Relaxed structures: Fdd2 Y3Ge5(001) on C2/m Sc2Si2O7(110)

2 cells of Y3Ge5(001) on 4 of Sc2Si2O7(110), with [110] along [001]; the film is strained by +3.4% and −3.4% in the plane and +0.1% along its normal. The learned potential PET-MAD placed the film on the substrate, for up to three pairs of terminations. DFT then relaxed up to 6 Å on each side of the interface, with the rest of the substrate held and the rest of the film rigid, and the same atoms of each slab alone.

The interface (40 Ge, 112 O, 32 Sc, 32 Si and 24 Y atoms), relaxed in r2SCAN+rVV10:
240
Lattice="-9.362 0 0 -3.2479 -10.609 0 0 0 48" pbc="T T F"
O -8.326 -8.015 7.069
O -3.645 -8.015 7.069
O -9.042 -2.71 7.069
O -4.361 -2.71 7.069
O -9.983 -10.321 7.305
O -5.302 -10.321 7.305
O -10.7 -5.016 7.305
O -6.019 -5.016 7.305
Sc -6.902 -6.771 7.741
Sc -2.221 -6.771 7.741
Sc -7.619 -1.467 7.741
Sc -2.938 -1.467 7.741
Si -9.226 -9.041 7.951
Si -4.545 -9.041 7.951
Si -9.942 -3.736 7.951
Si -5.261 -3.736 7.951
O -10.332 -8.051 8.718
O -5.651 -8.051 8.718
O -6.368 -2.746 8.718
O -1.687 -2.746 8.718
O -8.26 -9.597 9.152
O -3.579 -9.597 9.152
O -8.976 -4.292 9.152
O -4.295 -4.292 9.152
O -7.542 -6.468 9.605
O -2.861 -6.468 9.605
O -8.259 -1.163 9.605
O -3.578 -1.163 9.605
Si -12.396 -10.588 10.296
Si -7.715 -10.588 10.296
Si -8.432 -5.284 10.296
Si -3.751 -5.284 10.296
Sc -10.814 -7.722 10.736
Sc -6.133 -7.722 10.736
Sc -6.849 -2.418 10.736
Sc -2.168 -2.418 10.736
O -9.694 -5.953 11.078
O -5.013 -5.953 11.078
O -5.73 -0.648 11.078
O -1.049 -0.648 11.078
O -11.479 -9.631 11.247
O -6.798 -9.631 11.247
O -7.514 -4.327 11.247
O -2.833 -4.327 11.247
O -9.417 -8.479 12.228
O -4.736 -8.479 12.228
O -7.269 -6.806 12.229
O -2.588 -6.806 12.229
O -10.133 -3.174 12.228
O -5.452 -3.174 12.228
O -7.986 -1.501 12.229
O -3.305 -1.501 12.229
Sc -10.079 -10.409 12.659
Sc -5.397 -10.409 12.659
Sc -10.795 -5.105 12.659
Sc -6.114 -5.105 12.659
Si -8.488 -7.451 13.092
Si -3.807 -7.451 13.092
Si -9.204 -2.147 13.092
Si -4.523 -2.147 13.092
O -9.417 -6.332 13.833
O -4.736 -6.332 13.833
O -5.452 -1.027 13.833
O -0.771 -1.027 13.833
O -7.738 -8.304 14.233
O -3.057 -8.304 14.233
O -8.455 -3 14.233
O -3.774 -3 14.233
O -10.74 -10.277 14.633
O -6.059 -10.277 14.633
O -6.776 -4.973 14.633
O -2.095 -4.973 14.633
Si -11.669 -9.158 15.374
Si -6.988 -9.158 15.374
Si -7.705 -3.853 15.374
Si -3.024 -3.853 15.374
Sc -10.079 -6.199 15.807
Sc -5.397 -6.199 15.807
Sc -6.114 -0.895 15.807
Sc -1.433 -0.895 15.807
O -8.207 -9.803 16.238
O -3.526 -9.803 16.238
O -10.74 -8.13 16.238
O -6.059 -8.13 16.238
O -8.923 -4.499 16.238
O -4.242 -4.499 16.238
O -6.776 -2.826 16.238
O -2.095 -2.826 16.238
O -8.7 -6.979 17.316
O -4.019 -6.979 17.316
O -6.553 -5.306 17.317
O -1.872 -5.306 17.317
O -9.417 -1.674 17.316
O -4.736 -1.674 17.316
O -7.269 -0.001 17.317
O -2.588 -0.001 17.317
Sc -9.362 -8.909 17.747
Sc -4.681 -8.909 17.747
Sc -10.079 -3.605 17.747
Sc -5.397 -3.605 17.747
Si -7.771 -5.952 18.18
Si -3.09 -5.952 18.18
Si -8.488 -0.647 18.18
Si -3.807 -0.647 18.18
O -7.984 -10.136 18.921
O -3.303 -10.136 18.921
O -8.7 -4.832 18.921
O -4.019 -4.832 18.921
O -7.022 -6.804 19.321
O -2.341 -6.804 19.321
O -7.738 -1.5 19.321
O -3.057 -1.5 19.321
O -10.024 -8.777 19.721
O -5.343 -8.777 19.721
O -6.059 -3.473 19.721
O -1.378 -3.473 19.721
Si -10.953 -7.657 20.462
Si -6.272 -7.657 20.462
Si -6.988 -2.353 20.462
Si -2.307 -2.353 20.462
Sc -8.646 -10.004 20.895
Sc -3.965 -10.004 20.895
Sc -9.362 -4.699 20.895
Sc -4.681 -4.699 20.895
O -7.481 -8.308 21.331
O -9.991 -6.633 21.303
O -8.184 -3.032 21.319
O -3.518 -2.979 21.349
O -6.019 -1.347 21.294
O -1.373 -1.348 21.336
O -2.792 -8.289 21.359
O -5.332 -6.666 21.352
O -8.671 -0.186 22.14
O -3.32 -5.468 22.184
O -9.762 -9.111 22.434
O -7.878 -5.534 22.427
O -4.031 -0.137 22.384
O -5.053 -9.166 22.52
O -10.463 -3.859 22.472
O -5.779 -3.835 22.501
Sc -3.9 -7.403 22.84
Sc -9.286 -2.098 22.771
Sc -4.669 -2.078 22.849
Sc -8.614 -7.399 22.854
Si -10.969 -9.931 23.145
Si -2.399 -4.552 23.174
Si -6.356 -9.759 23.311
Si -6.952 -4.567 23.363
O -7.01 -0.6 23.86
O -7.207 -8.559 24.024
O -1.882 -5.83 24.049
O -7.939 -3.459 24.034
O -3.273 -3.46 24.012
O -11.845 -8.952 24.094
O -6.179 -5.403 24.54
O -2.59 -0.16 24.477
O -9.855 -1.772 24.698
O -4.416 -7.326 24.862
O -9.085 -6.945 24.894
O -5.041 -1.77 24.921
Si -6.273 -0.748 25.308
Si -10.369 -6.065 25.4
Si -1.606 -0.897 25.512
Si -5.289 -6.18 25.672
O -9.127 -9.894 25.827
Sc -8.694 -3.117 25.84
Sc -3.179 -8.576 25.963
Sc -7.939 -8.288 25.991
O -10.036 -4.621 26.036
Sc -3.902 -3.118 25.96
O -7.385 -1.549 26.161
O -4.105 -10.384 26.421
O -11.344 -6.957 26.355
O -4.196 -5.177 26.396
O -2.364 -1.927 26.509
O -6.275 -7.032 26.648
Ge -6.295 -3.448 27.68
Ge -7.346 -10.128 28.182
Y -2.629 -5.776 28.209
Ge -7.689 -1.265 28.235
Ge -9.121 -6.539 28.326
Y -1.256 -0.395 28.623
Ge -3.502 -8.337 28.909
Y -6.394 -7.393 28.91
Y -10.002 -9.254 29.4
Y -8.498 -3.932 29.544
Y -4.867 -1.884 29.595
Ge -2.056 -3.106 29.794
Ge -5.562 -4.808 29.974
Ge -7.067 -9.897 30.609
Ge -9.186 -6.64 30.71
Ge -7.564 -1.154 30.769
Ge -4.786 -8.931 31.194
Ge -11.499 -7.565 31.38
Ge -3.741 -3.927 31.511
Ge -9.666 -2.15 31.599
Ge -7.165 -5.637 31.831
Ge -5.684 -0.276 32.083
Y -10.408 -4.829 32.811
Y -2.86 -1.196 32.831
Y -11.962 -10.103 32.948
Y -8.178 -8.282 32.93
Y -4.493 -6.546 32.939
Y -6.572 -3.042 32.854
Ge -5.443 -9.159 34.023
Ge -10.989 -7.492 34.026
Ge -3.819 -3.855 34.023
Ge -9.365 -2.188 34.026
Ge -9.809 -9.631 34.976
Ge -6.622 -7.022 34.979
Ge -8.186 -4.327 34.976
Ge -4.997 -1.717 34.979
Ge -2.725 -5.673 35.437
Ge -1.101 -0.369 35.437
Y -3.538 -8.327 36.312
Y -1.914 -3.022 36.312
Y -7.175 -10.044 36.371
Y -9.254 -6.613 36.368
Y -5.551 -4.739 36.371
Y -7.63 -1.309 36.368
Ge -10.094 -9.164 37.463
Ge -6.338 -7.496 37.467
Ge -8.47 -3.86 37.463
Ge -4.714 -2.192 37.467
Ge -12.118 -10.234 38.502
Ge -4.319 -6.426 38.512
Ge -10.494 -4.93 38.502
Ge -2.695 -1.121 38.512
Ge -8.218 -8.326 38.981
Ge -6.594 -3.022 38.981
Y -7.4 -5.677 39.752
Y -5.776 -0.372 39.752
Y -5.255 -9.183 39.897
Y -11.172 -7.478 39.889
Y -3.631 -3.878 39.897
Y -9.548 -2.174 39.889
Ge -11.718 -10.177 40.936
Ge -4.705 -6.484 40.944
Ge -10.094 -4.873 40.936
Ge -3.081 -1.18 40.944

The strained slab of Fdd2 Y3Ge5(001) alone (40 Ge and 24 Y atoms), relaxed in r2SCAN+rVV10:
64
Lattice="-9.362 0 0 -3.2479 -10.609 0 0 0 25.92" pbc="T T F"
Ge -7.029 -10.099 6.522
Ge -9.395 -6.432 6.521
Ge -5.406 -4.794 6.522
Ge -7.77 -1.128 6.521
Y -9.899 -9.172 7.721
Y -6.523 -7.359 7.722
Y -2.719 -5.612 7.749
Y -8.276 -3.868 7.723
Y -4.898 -2.054 7.723
Y -1.094 -0.309 7.749
Ge -3.528 -8.265 8.393
Ge -1.905 -2.961 8.396
Ge -7.255 -10.062 8.936
Ge -9.169 -6.47 8.935
Ge -5.632 -4.758 8.936
Ge -7.544 -1.164 8.935
Ge -5.272 -9.084 10.037
Ge -11.151 -7.444 10.04
Ge -3.649 -3.78 10.037
Ge -9.526 -2.139 10.04
Ge -7.402 -5.612 10.44
Ge -5.777 -0.308 10.44
Y -11.954 -10.047 11.298
Y -8.212 -8.265 11.276
Y -4.471 -6.482 11.297
Y -10.331 -4.742 11.298
Y -6.588 -2.96 11.276
Y -2.846 -1.178 11.297
Ge -5.44 -9.097 12.469
Ge -10.986 -7.43 12.473
Ge -3.816 -3.793 12.469
Ge -9.362 -2.126 12.473
Ge -9.806 -9.569 13.423
Ge -6.618 -6.96 13.425
Ge -8.182 -4.265 13.423
Ge -4.994 -1.655 13.425
Ge -2.721 -5.612 13.884
Ge -1.097 -0.307 13.884
Y -7.171 -9.982 14.818
Y -3.535 -8.265 14.759
Y -9.251 -6.551 14.815
Y -5.547 -4.678 14.818
Y -1.911 -2.96 14.759
Y -7.627 -1.247 14.815
Ge -10.09 -9.102 15.909
Ge -6.335 -7.434 15.914
Ge -8.466 -3.797 15.909
Ge -4.711 -2.13 15.914
Ge -12.114 -10.172 16.949
Ge -10.491 -4.868 16.949
Ge -4.315 -6.364 16.959
Ge -2.692 -1.059 16.959
Ge -8.215 -8.264 17.427
Ge -6.59 -2.96 17.427
Y -7.396 -5.615 18.199
Y -5.772 -0.31 18.199
Y -5.252 -9.121 18.343
Y -11.169 -7.416 18.335
Y -3.628 -3.816 18.343
Y -9.545 -2.112 18.335
Ge -11.714 -10.115 19.382
Ge -4.702 -6.423 19.39
Ge -10.09 -4.811 19.382
Ge -3.078 -1.118 19.39
